Relaxed surfaces of ZnPbP8 (Cmcm)

Miller indices refer to the conventional cell with roughly a = 9.4 Å, b = 12.4 Å, c = 9.4 Å. A slab's termination, or an adsorbate's site, needn't be the most stable one. Unless it was free, the lattice is the bulk crystal's, which may come from another functional.

A (010) slab (32 P, 4 Pb and 4 Zn atoms), relaxed in r2SCAN:
40
Lattice="9.4752 0 0 0 9.5327 0 0 0 25.6025" pbc="T T F"
Pb 2.369 0 7.289
P 4.768 0 9.012
P 9.445 0 9.012
P 2.369 2.409 8.953
P 2.369 7.124 8.953
P 5.475 3.097 9.47
P 8.738 3.097 9.47
P 5.475 6.436 9.47
P 8.738 6.436 9.47
Zn 2.369 4.766 9.678
Zn 7.106 0 9.886
P 0.74 1.664 10.254
P 3.998 1.664 10.254
P 0.74 7.869 10.254
P 3.998 7.869 10.254
P 0.08 4.766 10.672
P 4.658 4.766 10.672
P 7.106 2.32 10.752
P 7.106 7.213 10.752
Pb 7.106 4.766 12.444
Pb 2.369 4.766 13.158
P 2.369 2.32 14.85
P 4.818 4.766 14.93
P 9.395 4.766 14.93
P 2.369 7.213 14.85
P 5.478 1.664 15.349
P 8.735 1.664 15.349
P 5.478 7.869 15.349
P 8.735 7.869 15.349
Zn 2.369 0 15.716
Zn 7.106 4.766 15.924
P 0.737 3.097 16.133
P 4 3.097 16.133
P 0.737 6.436 16.133
P 4 6.436 16.133
P 0.03 0 16.59
P 4.707 0 16.59
P 7.106 2.409 16.649
P 7.106 7.124 16.649
Pb 7.106 0 18.313
